Relaxed point defects in Ca2Mo3O8 (P63mc)

Each is one defect in a periodic cell, named by the atoms that it adds and removes. Nearby atoms may have rearranged, and its site needn't be the most stable one. Unless it was free, the lattice is the bulk crystal's, which may come from another functional.

Ca in place of one O atom (Ca13Mo18O47, charge +2), loosely relaxed in r2SCAN:
78
Lattice="8.7651 5.0605 0 0 10.121 0 0 0 11.0488" pbc="T T T"
Ca 5.653 6.856 0.145
Ca 8.591 11.94 0.146
Ca 3.109 11.717 0.16
O 1.356 0.885 1.564
O 2.848 3.463 1.565
O 1.456 5.879 1.585
O 4.252 5.87 1.594
O 7.339 5.944 1.582
O 5.839 8.511 1.636
O 4.479 10.924 1.636
O 7.25 10.952 1.638
O 8.741 13.647 1.594
O 5.822 3.394 1.764
O 2.907 8.465 1.764
Mo 4.156 4.327 2.798
Mo 7.453 4.379 2.801
Mo 2.87 6.559 2.802
Mo 1.267 9.44 2.797
Mo 4.573 9.391 2.828
Mo 7.13 9.393 2.813
Mo 5.854 11.609 2.829
Mo 1.584 4.322 2.881
Mo 8.749 6.612 2.885
O 1.342 2.614 3.931
O 4.489 2.63 3.872
O 5.804 4.952 3.852
O 1.549 7.703 3.853
O 4.214 7.665 3.875
O 7.429 7.686 3.923
O 2.902 10.005 3.871
O 8.759 9.985 3.921
O 7.171 12.783 3.875
O 2.918 5.1 4.264
O 8.742 5.065 4.263
O 5.856 10.128 4.276
Ca 5.802 6.769 5.075
Ca 2.946 11.81 5.11
Ca 8.74 11.852 5.073
Ca 5.832 3.399 5.654
Ca 2.907 8.463 5.654
Ca 8.751 8.459 5.712
O 0.01 1.653 7.149
O 1.515 4.258 7.146
O 4.305 4.272 7.107
O 7.364 4.285 7.084
O 2.913 6.693 7.082
O 4.453 9.328 7.127
O 1.392 9.352 7.109
O 5.853 11.752 7.127
O 7.255 9.329 7.154
O 2.893 1.725 7.326
O 5.849 6.774 7.29
O 8.764 11.823 7.287
Mo 1.279 0.753 8.327
Mo 2.93 3.609 8.323
Mo 1.624 5.835 8.298
Mo 4.195 5.841 8.288
Mo 7.466 5.828 8.301
Mo 5.86 8.675 8.345
Mo 4.579 10.871 8.31
Mo 7.125 10.865 8.344
Mo 8.745 13.72 8.287
O 4.246 2.493 9.409
O 5.819 5.264 9.384
O 1.291 7.541 9.384
O 4.459 7.556 9.372
O 2.905 10.288 9.408
O 7.392 12.633 9.373
O 0.02 5.242 9.45
O 7.172 7.516 9.451
O 1.559 2.495 9.56
O 2.997 5.154 9.765
O 5.822 10.157 9.777
O 8.741 15.101 9.766
Ca 5.817 3.459 10.583
Ca 2.851 8.447 10.583
Ca 1.395 4.311 10.962
Ca 8.665 6.788 10.964

Ca in place of one O atom (Ca13Mo18O47, charge +4), loosely relaxed in r2SCAN:
78
Lattice="8.7651 5.0605 0 0 10.121 0 0 0 11.0488" pbc="T T T"
Ca 1.548 4.264 0.024
Ca 5.915 6.81 0.168
Ca 2.918 11.603 0.196
Ca 8.612 11.907 0.189
O 4.302 5.866 1.598
O 1.332 0.803 1.675
O 2.862 3.409 1.69
O 1.487 5.806 1.673
O 7.335 5.813 1.668
O 5.848 8.54 1.671
O 4.428 10.935 1.658
O 7.209 10.944 1.695
O 8.759 13.542 1.657
O 5.819 3.361 1.828
O 2.902 8.435 1.807
Mo 4.234 4.345 2.837
Mo 2.918 6.56 2.817
Mo 1.268 9.348 2.847
Mo 4.521 9.388 2.844
Mo 8.682 6.398 2.875
Mo 7.021 9.466 2.89
Mo 5.783 11.624 2.869
Mo 7.462 14.366 2.858
Mo 1.733 4.294 3.047
O 7.447 7.669 3.839
O 1.331 2.6 3.903
O 4.473 2.613 3.924
O 0.005 4.9 3.923
O 5.818 4.906 3.912
O 1.576 7.632 3.893
O 4.241 7.659 3.876
O 2.891 9.96 3.912
O 7.157 12.712 3.944
O 2.986 5.164 4.308
O 5.784 10.123 4.324
O 8.749 15.135 4.314
Ca 5.829 6.754 5.078
Ca 8.755 11.819 5.149
Ca 2.93 11.757 5.154
Ca 8.718 8.408 5.624
Ca 5.824 3.367 5.69
Ca 2.907 8.412 5.672
O 4.309 4.248 7.102
O 2.917 6.663 7.097
O 1.387 9.278 7.141
O 4.396 9.334 7.112
O 5.81 11.736 7.148
O 7.364 14.318 7.116
O 1.499 4.231 7.199
O 8.76 6.656 7.184
O 7.227 9.315 7.184
O 5.814 6.725 7.286
O 2.886 1.692 7.366
O 8.755 11.768 7.366
Mo 7.427 5.698 8.337
Mo 4.219 5.806 8.306
Mo 1.681 5.865 8.346
Mo 5.731 8.638 8.332
Mo 4.521 10.854 8.346
Mo 8.743 13.665 8.344
Mo 3.002 3.577 8.35
Mo 1.275 10.749 8.372
Mo 7.032 10.906 8.376
Ca 8.721 8.402 8.618
O 5.814 5.184 9.403
O 7.053 7.446 9.403
O 1.316 7.498 9.45
O 4.473 7.502 9.397
O 2.881 10.209 9.438
O 7.363 12.57 9.442
O 4.234 2.446 9.458
O 1.652 2.478 9.576
O 0.055 5.243 9.576
O 3.046 5.131 9.796
O 5.75 10.117 9.79
O 8.722 15.096 9.791
Ca 2.917 8.36 10.644
Ca 5.783 3.406 10.658

Ca in place of one O atom (Ca13Mo18O47, charge -2, atomic moments summing to 1.8 μB), loosely relaxed in r2SCAN:
78
Lattice="8.7651 5.0605 0 0 10.121 0 0 0 11.0488" pbc="T T T"
Ca 2.925 1.688 0.117
Ca 5.835 6.752 0.115
Ca 8.764 11.803 0.117
O 2.868 3.443 1.56
O 4.34 5.821 1.554
O 1.546 5.909 1.562
O 7.317 5.895 1.577
O 0 8.447 1.584
O 5.891 8.508 1.558
O 4.417 10.883 1.562
O 1.448 10.954 1.585
O 7.215 10.969 1.557
O 0.001 3.529 1.717
O 3.06 8.353 1.718
O 5.708 13.413 1.714
Mo 7.462 4.309 2.734
Mo 8.763 6.562 2.731
Mo 1.302 9.366 2.729
Mo 4.173 4.294 2.766
Mo 1.634 4.357 2.769
Mo 2.958 6.524 2.768
Mo 4.592 9.356 2.77
Mo 7.131 9.418 2.768
Mo 5.808 11.585 2.766
O 1.326 2.675 3.895
O 5.779 4.865 3.881
O 0.001 4.992 3.854
O 1.663 7.633 3.894
O 4.334 7.617 3.852
O 7.442 7.742 3.885
O 2.982 9.925 3.899
O 4.445 12.686 3.853
O 7.107 12.69 3.887
O 2.924 5.058 4.223
O 5.845 10.12 4.223
Ca 5.902 6.712 5.026
Ca 0.001 6.796 5.026
Ca 2.892 11.788 5.029
Ca 0.036 10.121 5.357
Ca 0.002 3.508 5.633
Ca 3.052 8.358 5.631
Ca 5.735 13.43 5.632
O 0.002 1.615 6.876
O 7.378 4.26 6.863
O 1.416 9.305 6.89
O 4.305 4.242 7.112
O 1.525 4.266 7.115
O 2.932 6.661 7.114
O 4.46 9.312 7.115
O 7.24 9.332 7.112
O 5.83 11.729 7.113
O 2.934 1.693 7.273
O 0.001 6.733 7.269
O 5.831 6.756 7.268
Mo 2.911 3.585 8.324
Mo 1.65 5.806 8.323
Mo 4.205 5.787 8.321
Mo 7.502 5.791 8.271
Mo 5.855 8.648 8.322
Mo 0.003 8.659 8.272
Mo 1.268 10.851 8.275
Mo 4.562 10.85 8.324
Mo 7.115 10.869 8.322
O 1.591 2.468 9.393
O 0.001 5.191 9.401
O 5.833 5.206 9.384
O 1.339 7.508 9.396
O 4.493 7.527 9.397
O 7.172 7.527 9.387
O 2.933 10.266 9.397
O 4.27 12.585 9.403
O 7.423 12.57 9.388
O 8.761 5.06 9.716
O 2.923 5.061 9.774
O 5.845 10.122 9.774
Ca 5.864 3.389 10.579
Ca 2.901 8.444 10.582
Ca 8.761 8.411 10.58

Ca in place of one O atom (Ca13Mo18O47, charge +3, atomic moments summing to 0.6 μB), loosely relaxed in r2SCAN:
78
Lattice="8.7651 5.0605 0 0 10.121 0 0 0 11.0488" pbc="T T T"
Ca 1.449 4.21 0.037
Ca 5.939 6.805 0.188
Ca 2.942 11.618 0.206
Ca 8.613 11.922 0.205
O 2.875 3.429 1.635
O 1.487 5.835 1.633
O 4.305 5.861 1.611
O 7.357 5.842 1.659
O 5.82 8.516 1.656
O 1.384 10.919 1.666
O 4.447 10.927 1.665
O 7.224 10.93 1.666
O 8.764 13.571 1.665
O 2.909 8.44 1.826
O 5.839 13.483 1.829
Mo 4.208 4.32 2.828
Mo 2.918 6.545 2.826
Mo 8.747 6.489 2.844
Mo 7.076 9.401 2.843
Mo 1.274 9.373 2.86
Mo 4.549 9.382 2.856
Mo 5.827 11.6 2.861
Mo 7.477 14.427 2.857
Mo 1.654 4.321 2.961
O 1.345 2.605 3.934
O 4.482 2.601 3.909
O 0.003 4.921 3.93
O 5.816 4.91 3.906
O 1.573 7.639 3.905
O 4.241 7.644 3.899
O 7.441 7.668 3.881
O 2.913 9.959 3.932
O 7.164 12.726 3.933
O 2.971 5.094 4.299
O 8.751 5.065 4.307
O 5.84 10.106 4.307
Ca 5.837 6.745 5.083
Ca 2.933 11.773 5.141
Ca 8.745 11.83 5.14
Ca 8.735 8.416 5.599
Ca 5.814 3.369 5.666
Ca 2.907 8.406 5.664
O 4.311 4.247 7.121
O 2.916 6.665 7.119
O 1.382 9.271 7.147
O 4.388 9.328 7.121
O 5.799 11.737 7.148
O 7.353 14.314 7.12
O 1.499 4.236 7.202
O 8.754 6.649 7.185
O 7.215 9.313 7.185
O 5.8 6.72 7.301
O 2.882 1.688 7.366
O 8.748 11.769 7.365
Mo 7.419 5.695 8.34
Mo 4.208 5.801 8.33
Mo 5.723 8.636 8.34
Mo 4.513 10.852 8.347
Mo 8.734 13.659 8.344
Mo 2.994 3.574 8.357
Mo 1.673 5.865 8.357
Mo 1.272 10.747 8.375
Mo 7.024 10.906 8.377
Ca 8.713 8.401 8.594
O 5.811 5.18 9.417
O 7.055 7.447 9.401
O 4.469 7.501 9.414
O 2.878 10.203 9.445
O 7.353 12.572 9.445
O 4.232 2.444 9.458
O 1.312 7.501 9.456
O 1.638 2.465 9.563
O 0.032 5.244 9.562
O 3.01 5.11 9.815
O 5.744 10.12 9.791
O 8.717 15.092 9.789
Ca 5.772 3.406 10.677
Ca 2.915 8.355 10.674

Ca in place of one O atom (Ca13Mo18O47, charge +1, atomic moments summing to 0.9 μB), loosely relaxed in r2SCAN:
78
Lattice="8.7651 5.0605 0 0 10.121 0 0 0 11.0488" pbc="T T T"
Ca 5.662 6.855 0.167
Ca 3.102 11.722 0.183
Ca 8.596 11.936 0.168
O 1.357 0.869 1.528
O 2.863 3.472 1.527
O 4.234 5.862 1.55
O 1.461 5.886 1.555
O 7.338 5.939 1.551
O 5.836 8.516 1.639
O 4.481 10.925 1.639
O 7.244 10.953 1.639
O 8.741 13.667 1.553
O 5.825 3.389 1.771
O 2.913 8.469 1.771
Mo 4.156 4.341 2.797
Mo 7.464 4.383 2.801
Mo 2.874 6.551 2.8
Mo 1.255 9.436 2.798
Mo 4.571 9.394 2.838
Mo 7.131 9.394 2.823
Mo 5.851 11.611 2.838
Mo 1.595 4.323 2.884
Mo 8.754 6.602 2.888
O 1.335 2.619 3.932
O 4.491 2.622 3.885
O 5.803 4.949 3.86
O 1.553 7.706 3.863
O 4.226 7.671 3.885
O 7.414 7.698 3.934
O 2.91 10.008 3.883
O 8.741 9.996 3.933
O 7.172 12.771 3.886
O 2.92 5.101 4.271
O 8.743 5.065 4.273
O 5.855 10.131 4.287
Ca 2.934 1.697 5.097
Ca 5.806 6.762 5.067
Ca 8.75 11.856 5.066
Ca 5.831 3.395 5.637
Ca 2.912 8.464 5.638
Ca 8.744 8.464 5.687
O 0.011 1.653 7.145
O 1.512 4.254 7.143
O 4.307 4.271 7.105
O 7.361 4.284 7.084
O 2.91 6.694 7.081
O 1.394 9.346 7.108
O 4.451 9.328 7.133
O 5.852 11.754 7.132
O 7.255 9.327 7.157
O 2.899 1.721 7.325
O 5.846 6.78 7.29
O 8.757 11.819 7.29
Mo 1.28 0.751 8.322
Mo 2.93 3.607 8.321
Mo 1.623 5.831 8.297
Mo 4.194 5.841 8.286
Mo 7.464 5.832 8.298
Mo 4.583 10.869 8.319
Mo 8.743 13.718 8.287
Mo 5.86 8.677 8.353
Mo 7.118 10.86 8.352
O 4.249 2.494 9.411
O 0.019 5.241 9.448
O 5.818 5.26 9.379
O 1.293 7.541 9.38
O 7.173 7.514 9.448
O 4.457 7.555 9.377
O 2.904 10.284 9.411
O 7.39 12.633 9.378
O 1.561 2.494 9.548
O 2.994 5.151 9.757
O 5.821 10.154 9.791
O 8.74 15.105 9.756
Ca 5.816 3.466 10.602
Ca 2.844 8.441 10.601
Ca 1.406 4.311 10.976
Ca 8.672 6.78 10.976

Ca in place of one O atom (Ca13Mo18O47, charge -1, atomic moments summing to 0.9 μB), loosely relaxed in r2SCAN:
78
Lattice="8.7651 5.0605 0 0 10.121 0 0 0 11.0488" pbc="T T T"
Ca 2.935 1.696 0.094
Ca 5.846 6.743 0.105
Ca 8.764 11.787 0.093
O 0.024 8.5 1.502
O 1.422 10.912 1.521
O 2.901 3.437 1.581
O 4.344 5.839 1.573
O 1.539 5.892 1.571
O 7.335 5.878 1.616
O 5.872 8.49 1.577
O 4.42 10.888 1.569
O 7.229 10.938 1.575
O 0.01 3.485 1.725
O 3.02 8.369 1.715
O 5.742 13.42 1.719
Mo 0.04 1.492 2.717
Mo 1.294 9.364 2.729
Mo 7.49 14.385 2.723
Mo 1.646 4.344 2.775
Mo 4.194 4.303 2.775
Mo 2.95 6.524 2.763
Mo 4.581 9.353 2.764
Mo 7.13 9.387 2.778
Mo 5.816 11.574 2.765
O 1.338 2.64 3.892
O 5.852 4.876 3.886
O 0.002 4.958 3.851
O 4.282 7.644 3.857
O 1.608 7.674 3.87
O 7.46 7.675 3.893
O 2.909 9.948 3.881
O 4.481 12.698 3.851
O 7.144 12.691 3.871
O 2.932 5.065 4.226
O 5.836 10.107 4.222
Ca 5.834 6.743 5.044
Ca 0.002 6.757 5.045
Ca 2.935 11.806 5.05
Ca 8.75 5.111 5.402
Ca 5.751 13.437 5.649
Ca 0.003 3.501 5.651
Ca 3.018 8.38 5.653
O 7.368 4.265 6.88
O 8.76 6.699 6.907
O 1.388 9.327 6.873
O 4.307 4.246 7.107
O 1.53 4.274 7.105
O 2.937 6.667 7.105
O 4.458 9.309 7.109
O 7.237 9.333 7.107
O 5.827 11.726 7.102
O 2.925 1.693 7.275
O 0 6.744 7.27
O 5.837 6.755 7.274
Mo 1.263 0.735 8.288
Mo 2.911 3.589 8.317
Mo 1.651 5.812 8.316
Mo 4.206 5.791 8.318
Mo 7.5 5.796 8.291
Mo 5.854 8.649 8.32
Mo 0 8.666 8.281
Mo 4.559 10.852 8.318
Mo 7.114 10.873 8.314
O 1.594 2.472 9.396
O 4.268 2.465 9.394
O 0.002 5.195 9.389
O 5.83 5.206 9.392
O 1.338 7.509 9.39
O 4.499 7.525 9.399
O 7.171 7.531 9.398
O 2.933 10.27 9.393
O 7.424 12.569 9.387
O 8.762 5.06 9.731
O 2.92 5.064 9.767
O 5.844 10.127 9.768
Ca 0.001 3.364 10.567
Ca 2.901 8.446 10.565
Ca 5.861 13.502 10.566

Ca in place of one O atom (Ca13Mo18O47, charge -3, atomic moments summing to 2.7 μB), loosely relaxed in r2SCAN:
78
Lattice="8.7651 5.0605 0 0 10.121 0 0 0 11.0488" pbc="T T T"
Ca 1.335 4.147 0.075
Ca 5.968 6.819 0.19
Ca 2.947 11.63 0.203
Ca 8.621 11.921 0.203
O 2.946 3.439 1.499
O 1.527 5.889 1.507
O 4.314 5.858 1.47
O 7.368 5.835 1.64
O 5.821 8.525 1.636
O 1.417 10.893 1.647
O 7.223 10.957 1.646
O 0.014 8.517 1.676
O 4.461 10.93 1.669
O 2.931 8.476 1.855
O 5.887 13.481 1.852
Mo 0.019 1.479 2.826
Mo 4.192 4.356 2.806
Mo 2.951 6.514 2.81
Mo 7.14 9.392 2.821
Mo 1.642 4.316 2.899
Mo 7.505 4.333 2.884
Mo 1.277 9.382 2.893
Mo 4.585 9.391 2.883
Mo 5.842 11.595 2.89
O 1.33 2.549 3.94
O 5.873 4.917 3.943
O 7.408 7.648 3.868
O 1.569 7.674 3.948
O 4.281 7.687 3.942
O 8.722 9.992 3.942
O 4.51 12.707 3.942
O 2.924 10.006 3.975
O 7.213 12.709 3.974
O 2.973 5.087 4.283
O 8.764 5.091 4.321
O 5.878 10.101 4.316
Ca 5.837 6.74 5.111
Ca 2.928 1.714 5.17
Ca 0.031 6.732 5.174
Ca 8.723 8.408 5.553
Ca 2.894 8.429 5.694
Ca 5.831 13.467 5.692
O 1.515 4.238 7.039
O 4.3 4.264 7.08
O 2.923 6.648 7.075
O 8.714 6.635 7.067
O 1.335 9.239 7.132
O 4.392 9.33 7.107
O 7.184 9.296 7.068
O 5.745 11.714 7.127
O 7.354 14.319 7.11
O 5.792 6.718 7.319
O 2.86 1.67 7.392
O 8.719 11.762 7.399
Mo 4.187 5.793 8.336
Mo 2.958 3.59 8.357
Mo 7.434 5.714 8.353
Mo 1.659 5.824 8.365
Ca 8.736 8.421 8.446
Mo 5.745 8.642 8.352
Mo 1.232 10.774 8.407
Mo 4.494 10.827 8.376
Mo 7.02 10.863 8.411
Mo 8.704 13.662 8.38
O 4.471 7.49 9.45
O 7.11 7.479 9.429
O 5.801 5.19 9.45
O 1.289 7.517 9.493
O 2.891 10.151 9.501
O 4.229 12.545 9.484
O 7.31 12.615 9.502
O 1.597 2.464 9.599
O 8.761 10.273 9.608
O 2.965 5.085 9.814
O 5.738 10.098 9.823
O 8.695 15.108 9.823
Ca 5.701 3.438 10.712
Ca 2.908 8.286 10.712

Ca in place of one Mo atom (Ca13Mo17O48, charge -2, atomic moments summing to 1.8 μB), loosely relaxed in r2SCAN:
78
Lattice="8.7651 5.0605 0 0 10.121 0 0 0 11.0488" pbc="T T T"
Ca 2.736 1.791 0.141
Ca 0.002 6.737 0.167
Ca 5.856 6.749 0.168
O 5.54 8.547 1.515
O 4.254 11.027 1.456
O 7.04 11.172 1.511
O 3.053 3.481 1.598
O 1.492 5.81 1.645
O 4.297 5.941 1.565
O 7.401 5.921 1.647
O 1.431 10.795 1.604
O 8.69 13.549 1.57
O 0.342 3.178 1.674
O 5.813 3.502 1.752
O 2.796 8.391 1.752
Ca 7.398 9.219 2.678
Mo 4.417 9.48 2.662
Mo 5.687 11.67 2.67
Mo 7.469 4.324 2.812
Mo 4.248 4.428 2.803
Mo 2.912 6.543 2.814
Mo 1.215 9.284 2.805
Mo 0.092 1.41 2.853
Mo 1.752 4.277 2.853
O 1.511 2.5 3.915
O 4.505 2.689 3.879
O 5.863 5.004 3.927
O 1.518 7.597 3.927
O 4.208 7.704 3.854
O 2.844 9.933 3.888
O 7.117 12.742 3.855
O 0.277 4.857 4.021
O 7.615 7.452 4.025
O 5.779 10.175 3.984
O 3.01 5.104 4.28
O 0.003 10.02 4.273
Ca 5.835 6.892 5.064
Ca 3.096 11.708 5.093
Ca 8.634 11.736 5.065
Ca 5.853 3.45 5.64
Ca 2.859 8.386 5.639
Ca 0.122 3.302 5.652
O 4.437 9.321 7.042
O 7.247 9.31 7.046
O 5.831 11.739 7.043
O 1.528 4.283 7.138
O 4.324 4.256 7.134
O 2.936 6.687 7.147
O 8.741 6.654 7.136
O 1.396 9.306 7.134
O 7.364 14.354 7.145
O 2.897 1.701 7.294
O 5.839 6.722 7.299
O 0.02 6.761 7.299
Mo 1.267 0.731 8.325
Mo 2.921 3.598 8.327
Mo 1.657 5.813 8.344
Mo 4.205 5.795 8.348
Mo 7.479 5.78 8.342
Mo 0.005 8.639 8.347
Mo 5.839 8.66 8.283
Mo 4.568 10.856 8.297
Mo 7.107 10.854 8.285
O 1.527 2.491 9.369
O 4.22 2.456 9.402
O -0.001 5.224 9.403
O 5.841 5.172 9.446
O 1.362 7.536 9.448
O 4.514 7.515 9.401
O 7.161 7.508 9.402
O 2.903 10.295 9.399
O 7.434 12.575 9.403
O 5.843 10.119 9.734
O 0.002 0.003 9.788
O 2.92 5.056 9.79
Ca 2.99 8.494 10.616
Ca 8.722 8.458 10.564
Ca 5.822 13.406 10.616

Ca in place of one Mo atom (Ca13Mo17O48, charge -1, atomic moments summing to 0.9 μB), loosely relaxed in r2SCAN:
78
Lattice="8.7651 5.0605 0 0 10.121 0 0 0 11.0488" pbc="T T T"
Ca 2.741 1.788 0.143
Ca 5.86 6.758 0.165
Ca 8.764 11.796 0.162
O 5.541 8.558 1.535
O 4.247 11.022 1.482
O 7.01 11.175 1.54
O 3.053 3.485 1.59
O 1.492 5.818 1.641
O 4.303 5.945 1.559
O 7.397 5.913 1.645
O 1.432 10.793 1.601
O 8.692 13.539 1.572
O 0.34 3.175 1.669
O 2.807 8.403 1.749
O 5.816 3.485 1.758
Ca 7.409 9.196 2.69
Mo 4.409 9.478 2.66
Mo 5.702 11.668 2.699
Mo 1.75 4.281 2.843
Mo 7.476 4.322 2.812
Mo 4.248 4.432 2.789
Mo 2.917 6.547 2.807
Mo 1.213 9.287 2.802
Mo 0.09 1.401 2.851
O 1.5 2.506 3.902
O 4.507 2.674 3.854
O 5.863 4.984 3.921
O 1.533 7.607 3.918
O 4.213 7.711 3.851
O 2.861 9.94 3.886
O 7.121 12.729 3.864
O 0.278 4.859 4.017
O 7.611 7.443 4.027
O 5.792 10.196 3.988
O 3.014 5.105 4.269
O 0.007 10.017 4.276
Ca 5.829 6.863 5.057
Ca 3.07 11.727 5.086
Ca 8.664 11.745 5.063
Ca 0.12 3.302 5.646
Ca 5.855 3.446 5.637
Ca 2.862 8.388 5.635
O 1.524 4.283 7.136
O 4.324 4.254 7.131
O 2.936 6.69 7.147
O 8.741 6.656 7.134
O 1.397 9.304 7.135
O 4.429 9.317 7.084
O 7.253 9.31 7.086
O 5.83 11.749 7.088
O 7.36 14.351 7.148
O 2.901 1.697 7.29
O 5.838 6.728 7.295
O 0.012 6.76 7.301
Mo 1.263 0.731 8.32
Mo 2.919 3.599 8.32
Mo 1.656 5.813 8.339
Mo 4.204 5.794 8.341
Mo 7.48 5.779 8.337
Mo 0.003 8.643 8.345
Mo 5.839 8.648 8.288
Mo 4.554 10.863 8.303
Mo 7.115 10.861 8.291
O 1.539 2.484 9.361
O 4.226 2.45 9.398
O 5.839 5.188 9.439
O 1.347 7.529 9.444
O 4.516 7.525 9.398
O 7.159 7.519 9.395
O 2.911 10.294 9.396
O 8.753 10.283 9.4
O 7.422 12.569 9.406
O 5.842 10.119 9.731
O 0.001 0.005 9.785
O 2.92 5.055 9.784
Ca 8.739 8.447 10.557
Ca 2.97 8.485 10.608
Ca 5.813 13.435 10.613

Mo in place of one O atom (Ca12Mo19O47, charge +2), loosely relaxed in r2SCAN:
78
Lattice="8.7651 5.0605 0 0 10.121 0 0 0 11.0488" pbc="T T T"
Ca 5.832 6.784 0.116
Ca 8.702 11.794 0.098
O 1.341 0.895 1.393
O 1.502 5.887 1.52
O 8.674 13.579 1.537
O 2.852 3.342 1.596
O 4.268 5.882 1.579
O 5.798 8.535 1.609
O 7.169 10.958 1.609
O 7.215 5.818 1.699
O 4.275 10.968 1.707
O 5.783 3.351 1.803
O 2.889 8.504 1.805
O 8.688 8.517 1.777
Mo 7.434 4.332 2.727
Mo 0.081 1.684 2.839
Mo 1.561 4.4 2.796
Mo 4.141 4.404 2.816
Mo 2.847 6.58 2.765
Mo 4.548 9.342 2.816
Mo 1.199 9.442 2.773
Mo 7.077 9.404 2.836
Mo 5.826 11.618 2.807
Mo 2.447 1.723 2.924
O 1.484 7.694 3.84
O 4.24 2.542 3.882
O 0.023 4.896 3.922
O 5.708 4.944 3.906
O 4.191 7.734 3.916
O 7.462 7.761 3.931
O 7.031 12.743 3.915
O 2.849 10.119 4.009
O 2.835 5.145 4.224
O 8.598 5.145 4.175
O 5.819 10.12 4.281
Ca 5.848 6.833 5.088
Ca 8.659 11.811 5.088
Ca 4.116 11.128 5.544
Ca 0.17 3.287 5.713
Ca 5.834 3.546 5.714
Ca 2.764 8.331 5.685
O 1.534 4.286 7.135
O 4.32 4.283 7.139
O 7.367 4.257 7.134
O 8.745 6.664 7.138
O 1.385 9.308 7.132
O 4.434 9.336 7.067
O 7.261 9.294 7.085
O 5.822 11.727 7.056
O 2.925 6.684 7.155
O 5.838 6.74 7.298
O 0.014 6.754 7.288
O 2.933 11.808 7.294
Mo 1.27 0.733 8.306
Mo 2.926 3.601 8.308
Mo 1.646 5.806 8.346
Mo 4.195 5.811 8.349
Mo 7.484 5.798 8.34
Mo 5.847 8.637 8.293
Mo 7.136 10.854 8.283
Mo 8.759 13.708 8.334
Mo 4.57 10.859 8.369
O 1.605 2.455 9.376
O 5.839 5.234 9.434
O 1.303 7.513 9.429
O 7.174 7.539 9.405
O 4.503 7.553 9.405
O 2.949 10.237 9.398
O 8.741 10.254 9.391
O 4.315 12.587 9.389
O 7.398 12.567 9.371
O 5.89 10.102 9.749
O 0.002 0.007 9.775
O 2.918 5.049 9.786
Ca 0.033 3.356 10.578
Ca 5.878 3.413 10.606
Ca 2.882 8.412 10.613
Ca 2.965 11.818 11.014

Mo in place of one O atom (Ca12Mo19O47, charge +4, atomic moments summing to 1.8 μB), loosely relaxed in r2SCAN:
78
Lattice="8.7651 5.0605 0 0 10.121 0 0 0 11.0488" pbc="T T T"
Ca 0.032 6.759 0.11
Ca 5.887 6.774 0.094
O 2.991 3.423 1.438
O 7.399 5.823 1.516
O 4.357 5.923 1.546
O 1.516 0.9 1.605
O 0.05 8.52 1.564
O 5.882 8.514 1.607
O 7.276 10.932 1.566
O 1.585 5.955 1.66
O 4.386 10.995 1.674
O 0.016 3.353 1.784
O 2.976 8.465 1.8
O 5.871 13.492 1.771
Mo 2.966 6.565 2.735
Mo 1.628 4.18 2.831
Mo 4.234 4.4 2.759
Mo 8.69 6.544 2.776
Mo 1.27 9.341 2.786
Mo 4.65 9.361 2.811
Mo 7.18 9.41 2.792
Mo 5.946 11.598 2.787
Mo 7.488 14.431 2.767
Mo 2.776 1.982 2.876
O 5.83 4.889 3.847
O 4.388 2.533 3.851
O 0.061 4.889 3.895
O 7.585 7.636 3.948
O 4.312 7.722 3.889
O 1.64 7.773 3.906
O 2.915 10.219 3.855
O 7.143 12.719 3.889
O 2.902 5.133 4.183
O 8.731 5.052 4.232
O 5.943 10.127 4.233
Ca 5.91 6.689 5.079
Ca 0.036 6.813 5.063
Ca 1.66 1.02 5.514
Ca 5.668 3.284 5.654
Ca 3.036 8.359 5.696
Ca 8.631 8.652 5.804
O 1.395 9.367 7.03
O 0.02 1.633 7.059
O 1.518 4.267 7.109
O 4.315 4.296 7.101
O 7.334 4.261 7.09
O 2.906 6.686 7.134
O 4.458 9.309 7.112
O 5.876 11.744 7.12
O 5.825 6.799 7.285
O 7.219 9.343 7.293
O 2.928 11.791 7.251
O 8.731 11.799 7.282
Mo 2.921 3.593 8.27
Mo 1.634 5.802 8.317
Mo 4.186 5.788 8.309
Mo 7.474 5.814 8.28
Mo 0.007 8.668 8.261
Mo 4.572 10.867 8.266
Mo 1.283 0.753 8.35
Mo 5.772 8.605 8.366
Mo 7.128 10.965 8.377
O 2.93 10.222 9.347
O 4.284 12.569 9.328
O 1.584 2.446 9.381
O 5.847 5.243 9.374
O 1.312 7.549 9.358
O 7.191 7.529 9.37
O 4.502 7.55 9.411
O 8.762 10.296 9.413
O 7.412 12.612 9.396
O 2.921 5.041 9.745
O 8.734 5.049 9.728
O 5.893 10.106 9.762
Ca 0.017 3.387 10.579
Ca 5.807 3.437 10.585
Ca 2.881 8.41 10.606
Ca 2.984 11.769 10.975
